Relaxed crystal structures

ZnGaAlGeN4 (I-4), relaxed in r2SCAN:
{"group": "I-4", "cell": {"a": 4.491, "c": 8.802}, "sites": [["Zn", "2a", 0, 0, 0], ["Ge", "2b", 0, 0, 0.5], ["Al", "2c", 0, 0.5, 0.25], ["Ga", "2d", 0, 0.5, 0.75], ["N", "8g", 0.2603, 0.2725, 0.1279]]}

Zn2AlPN4 (I-4), relaxed in r2SCAN:
{"group": "I-4", "cell": {"a": 4.44, "c": 8.411}, "sites": [["Zn", "2a", 0, 0, 0], ["P", "2b", 0, 0, 0.5], ["Al", "2c", 0, 0.5, 0.25], ["Zn", "2d", 0, 0.5, 0.75], ["N", "8g", 0.2728, 0.3025, 0.1163]]}

Zn2AlPN4 (Aem2), relaxed in r2SCAN:
{"group": "Aem2", "cell": {"a": 6.293, "b": 6.257, "c": 8.443}, "sites": [["Zn", "4a", 0, 0, 0], ["Zn", "4c", 0.2426, 0.25, 0.2485], ["Al", "4b", 0.5, 0, 0.0011], ["P", "4c", 0.2527, 0.25, 0.7497], ["N", "4c", 0.039, 0.25, 0.8565], ["N", "4c", 0.4638, 0.25, 0.8757], ["N", "8d", 0.2662, 0.037, 0.6337]]}
